Computed properties of Ti2Fe7 (Fmmm)

Ti2Fe7 was modelled from Hf2Fe7 (C2/m; itself a constructed crystal) by replacing Hf by Ti.

Structure relaxed by PBEsol in the program Quantum ESPRESSO. Relaxed separately: the machine-learned potential PET-OMat-S.

Computing times, on virtual CPUs of a shared AMD EPYC server
Method | k-points | One run
PBEsol (Quantum ESPRESSO) | 8×8×5 | 5 min on 16 CPUs
r2SCAN (VASP) | 8×8×5 | not given
PET-OMat-S | n/a | under 1 s on 1 CPU
PBEsol+DMFT (w2dynamics) | 10×10×10 | not given
One run is the wall time to compute the 9-atom cell from scratch, at fixed geometry with those k-points, plus any analysis of its bands, orbitals and charges, which differs between methods. DMFT's k-points and times are for primitive cells, which can have fewer atoms, and one run covers its bands and all the iterations of its loop.

The density of states is a broadened average over interpolated bands, and can be 20% or more from the value at the Fermi level itself. The spins were started parallel, and another order may lie lower.

The crystal is orthorhombic (Fmmm). Its primitive cell in extended XYZ format, in Å:
9
Lattice="2.2447 -4.0729 -0.1439 2.2447 4.0729 -0.1439 -1.8722 0 5.956" pbc="T T T"
Fe 0 0 0
Fe 1.122 2.036 -0.072
Fe 1.122 -2.036 -0.072
Fe 0.129 1.325 2.019
Fe 2.488 -1.325 3.649
Fe 2.488 1.325 3.649
Fe 0.129 -1.325 2.019
Ti 0.273 0 4.265
Ti 2.344 0 1.403

At 0 K, PET-OMat-S finds almost no stiffness against one strain.

Property | PBEsol | PET-OMat-S
Formation energy (eV/atom) | −0.172 | −0.159
Spin moment per atom (μB) | 1.27 | n/a
Volume per atom (Å³) | 11.86 | 12.39
Density of states at E_F (states/eV per atom) | 1.07 | n/a

It has no band gap in PBEsol, and the states at the Fermi level are mainly Fe d. In GPAW, PBEsol gives a density of states at E_F of 1.17 states/eV per atom. Dynamical mean-field theory (PBEsol+DMFT in w2dynamics; U = 6.6 eV and J = 0.82 eV on Fe d; U = 3.7 eV and J = 0.57 eV on Ti d) describes the paramagnet at 600 K. Such results depend on U and J. The paramagnet is a metal whose quasiparticles are damped, so its mass enhancement is rough. It has a mass enhancement of 2.3 and unscreened d moments of up to 1.1 μB.